Relaxed structures: P-3m1 La2O3(0001) on I41/amd ZrSiO4(100)

6 cells of La2O3(0001) on 2 of ZrSiO4(100), with [1-100] along [010]; the film is strained by +1.8% and −2.8% in the plane and +1.0% along its normal. The learned potential PET-MAD placed the film on the substrate, for up to three pairs of terminations. DFT then relaxed up to 6 Å on each side of the interface, with the rest of the substrate held and the rest of the film rigid, and the same atoms of each slab alone.

The interface (36 La, 150 O, 24 Si and 24 Zr atoms), relaxed in r2SCAN+rVV10:
234
Lattice="0 6.6055 0 -11.9793 0 0 0 0 50.4" pbc="T T F"
O -7.23 3.301 6.758
O -1.24 3.301 6.758
O -6.248 6.604 6.756
O -0.259 6.604 6.756
O -8.592 1.187 7.802
O -2.603 1.187 7.802
O -10.872 2.111 7.8
O -4.883 2.111 7.8
Si -6.021 3.301 7.815
Si -0.032 3.301 7.815
O -10.873 4.492 7.799
O -4.884 4.492 7.799
O -8.594 5.413 7.799
O -2.605 5.413 7.799
Si -7.455 6.603 7.816
Si -1.465 6.603 7.816
Zr -8.914 3.301 7.977
Zr -2.924 3.301 7.977
Zr -10.554 6.603 7.976
Zr -4.564 6.603 7.976
O -6.999 3.302 9.164
O -1.009 3.302 9.164
O -6.476 6.604 9.163
O -0.487 6.604 9.163
O -9.387 3.302 10.014
O -3.398 3.302 10.014
O -10.081 6.604 10.014
O -4.091 6.604 10.014
Zr -6.009 0 11.227
Zr -0.019 0 11.227
O -7.924 1.22 11.234
O -1.935 1.22 11.234
O -11.543 2.082 11.234
O -5.554 2.082 11.234
Si -10.474 3.302 11.23
Zr -7.467 3.303 11.227
Si -4.484 3.302 11.23
Zr -1.478 3.303 11.227
O -11.543 4.522 11.235
O -5.553 4.522 11.235
O -7.923 5.385 11.235
O -1.933 5.385 11.235
Si -8.993 6.604 11.23
Si -3.003 6.604 11.23
O -10.058 0 12.449
O -4.068 0 12.449
O -9.409 3.303 12.449
O -3.419 3.303 12.449
O -6.414 0 13.315
O -0.424 0 13.315
O -7.063 3.303 13.315
O -1.073 3.303 13.315
Zr -10.482 0 14.533
Si -7.487 0 14.533
Zr -4.492 0 14.533
Si -1.497 0 14.533
O -8.56 1.218 14.533
O -2.571 1.218 14.533
O -10.906 2.085 14.533
O -4.917 2.085 14.533
Zr -8.985 3.303 14.533
Si -5.99 3.303 14.533
Zr -2.995 3.303 14.533
Si 0 3.303 14.533
O -10.906 4.521 14.533
O -4.917 4.521 14.533
O -8.56 5.387 14.533
O -2.571 5.387 14.533
O -6.414 0 15.751
O -0.424 0 15.751
O -7.063 3.303 15.751
O -1.073 3.303 15.751
O -10.058 0 16.618
O -4.068 0 16.618
O -9.409 3.303 16.618
O -3.419 3.303 16.618
Si -8.985 0 17.836
Zr -5.99 0 17.836
Si -2.995 0 17.836
Zr 0 0 17.836
O -7.911 1.218 17.836
O -1.922 1.218 17.836
O -11.555 2.085 17.836
O -5.565 2.085 17.836
Si -10.482 3.303 17.836
Zr -7.487 3.303 17.836
Si -4.492 3.303 17.836
Zr -1.497 3.303 17.836
O -11.555 4.521 17.836
O -5.565 4.521 17.836
O -7.911 5.387 17.836
O -1.922 5.387 17.836
O -10.058 0 19.054
O -4.068 0 19.054
O -9.409 3.303 19.054
O -3.419 3.303 19.054
O -6.414 0 19.921
O -0.424 0 19.921
O -7.063 3.303 19.921
O -1.073 3.303 19.921
Si -7.488 0.001 21.141
Zr -4.498 0.005 21.137
Si -1.501 0.001 21.133
O -8.567 1.214 21.139
O -2.568 1.223 21.135
O -10.907 2.082 21.14
O -4.905 2.091 21.134
Si -11.974 3.303 21.131
Zr -8.974 3.301 21.13
Si -5.98 3.304 21.128
Zr -2.99 3.306 21.145
O -10.903 4.521 21.133
O -4.91 4.523 21.144
O -8.561 5.388 21.147
O -2.573 5.389 21.135
Zr -10.483 6.603 21.15
O -7.046 3.297 22.34
O -6.43 0.012 22.365
O -1.059 3.308 22.354
O -0.445 6.602 22.359
O -4.064 0.034 23.204
O -9.399 3.288 23.201
O -3.387 3.315 23.263
O -10.057 6.587 23.268
Si -3.016 0.016 24.421
O -11.563 2.062 24.417
O -5.508 2.063 24.373
Si -10.484 3.275 24.388
Zr -7.459 3.316 24.424
Zr -1.471 3.306 24.444
O -11.518 4.527 24.37
O -5.546 4.55 24.389
O -1.983 5.365 24.431
Zr -5.999 0.016 24.474
O -7.961 1.248 24.452
O -1.949 1.24 24.499
Si -4.487 3.322 24.45
O -7.905 5.384 24.485
Si -8.989 6.594 24.479
Zr -0.011 6.59 24.461
O -9.543 3.301 25.695
O -4.028 6.542 25.689
O -9.918 0.011 25.812
O -3.57 3.289 25.796
O -6.871 3.152 26.344
O -0.894 3.545 26.436
O -0.522 6.39 26.387
O -6.542 0.265 26.482
La -8.513 1.732 27.35
La -10.841 4.805 27.449
La -2.573 5.041 27.355
La -4.799 1.594 27.483
La -0.88 1.628 27.781
La -6.899 4.97 27.843
O -2.832 0.569 28.262
O -8.857 3.831 28.333
O -8.559 0 28.97
O -11.251 2.724 29.015
O -2.698 3.361 28.972
O -6.204 2.676 29.051
O -0.215 5.921 29.076
O -5.196 6.036 29.088
La -10.729 0.705 30.654
La -6.732 0.736 30.673
La -2.801 0.712 30.716
La -8.78 4.02 30.727
La -4.725 4.028 30.652
La -0.755 4.037 30.666
O -0.794 1.725 31.302
O -6.785 5.038 31.318
O -8.758 1.807 31.356
O -4.707 1.772 31.391
O -10.707 5.072 31.397
O -2.751 5.124 31.37
O -10.742 0.739 33.163
O -6.749 0.739 33.163
O -2.756 0.739 33.163
O -8.746 4.042 33.163
O -4.753 4.042 33.163
O -0.759 4.042 33.163
La -8.745 1.787 33.831
La -4.752 1.787 33.831
La -0.759 1.787 33.831
La -10.742 5.089 33.831
La -6.749 5.089 33.831
La -2.756 5.089 33.831
O -10.742 2.922 35.342
O -6.749 2.922 35.342
O -2.756 2.922 35.342
O -8.745 6.225 35.342
O -4.752 6.225 35.342
O -0.759 6.225 35.342
La -10.741 0.754 36.855
La -6.748 0.754 36.855
La -2.755 0.754 36.855
La -8.745 4.057 36.855
La -4.752 4.057 36.855
La -0.759 4.057 36.855
O -8.745 1.802 37.521
O -4.752 1.802 37.521
O -0.759 1.802 37.521
O -10.742 5.104 37.521
O -6.749 5.104 37.521
O -2.756 5.104 37.521
O -10.741 0.77 39.286
O -6.748 0.77 39.286
O -2.755 0.77 39.286
O -8.744 4.072 39.286
O -4.751 4.072 39.286
O -0.758 4.072 39.286
La -8.747 1.816 39.968
La -4.754 1.816 39.968
La -0.761 1.816 39.968
La -10.744 5.119 39.968
La -6.751 5.119 39.968
La -2.757 5.119 39.968
O -10.739 2.99 41.478
O -6.746 2.99 41.478
O -2.753 2.99 41.478
O -8.743 6.293 41.478
O -4.75 6.293 41.478
O -0.757 6.293 41.478
La -10.746 0.905 43.033
La -6.753 0.905 43.033
La -2.759 0.905 43.033
La -8.749 4.208 43.033
La -4.756 4.208 43.033
La -0.763 4.208 43.033
O -8.748 1.954 43.669
O -4.755 1.954 43.669
O -0.762 1.954 43.669
O -10.744 5.257 43.669
O -6.751 5.257 43.669
O -2.758 5.257 43.669

The strained slab of P-3m1 La2O3(0001) alone (36 La and 54 O atoms), relaxed in r2SCAN+rVV10:
90
Lattice="0 6.6055 0 -11.9793 0 0 0 0 30.24" pbc="T T F"
O -10.73 0.615 6.833
O -6.737 0.615 6.833
O -2.744 0.615 6.833
O -8.733 3.918 6.833
O -4.74 3.918 6.833
O -0.747 3.918 6.833
La -8.734 1.668 7.454
La -4.741 1.668 7.454
La -0.748 1.668 7.454
La -10.73 4.97 7.454
La -6.737 4.97 7.454
La -2.744 4.97 7.454
O -10.73 2.874 8.983
O -6.737 2.874 8.983
O -2.744 2.874 8.983
O -8.733 6.177 8.983
O -4.74 6.177 8.983
O -0.747 6.177 8.983
La -10.731 0.734 10.488
La -6.738 0.734 10.488
La -2.745 0.734 10.488
La -8.735 4.037 10.488
La -4.742 4.037 10.488
La -0.749 4.037 10.488
O -8.734 1.786 11.157
O -4.741 1.786 11.157
O -0.748 1.786 11.157
O -10.731 5.089 11.157
O -6.738 5.089 11.157
O -2.745 5.089 11.157
O -10.732 0.755 12.942
O -6.739 0.755 12.942
O -2.745 0.755 12.942
O -8.735 4.057 12.942
O -4.742 4.057 12.942
O -0.749 4.057 12.942
La -8.735 1.802 13.609
La -4.742 1.802 13.609
La -0.748 1.802 13.609
La -10.731 5.105 13.609
La -6.738 5.105 13.609
La -2.745 5.105 13.609
O -10.731 2.938 15.12
O -6.738 2.938 15.12
O -2.745 2.938 15.12
O -8.735 6.24 15.12
O -4.742 6.24 15.12
O -0.749 6.24 15.12
La -10.731 0.77 16.634
La -6.738 0.77 16.634
La -2.745 0.77 16.634
La -8.734 4.072 16.634
La -4.741 4.072 16.634
La -0.748 4.072 16.634
O -8.735 1.817 17.3
O -4.741 1.817 17.3
O -0.748 1.817 17.3
O -10.731 5.12 17.3
O -6.738 5.12 17.3
O -2.745 5.12 17.3
O -10.73 0.785 19.065
O -6.737 0.785 19.065
O -2.744 0.785 19.065
O -8.734 4.088 19.065
O -4.741 4.088 19.065
O -0.748 4.088 19.065
La -8.737 1.831 19.747
La -4.744 1.831 19.747
La -0.75 1.831 19.747
La -10.733 5.134 19.747
La -6.74 5.134 19.747
La -2.747 5.134 19.747
O -10.729 3.006 21.256
O -6.736 3.006 21.256
O -2.743 3.006 21.256
O -8.732 6.308 21.256
O -4.739 6.308 21.256
O -0.746 6.308 21.256
La -10.735 0.921 22.812
La -6.742 0.921 22.812
La -2.749 0.921 22.812
La -8.738 4.224 22.812
La -4.745 4.224 22.812
La -0.752 4.224 22.812
O -8.737 1.97 23.448
O -4.744 1.97 23.448
O -0.751 1.97 23.448
O -10.734 5.272 23.448
O -6.741 5.272 23.448
O -2.748 5.272 23.448
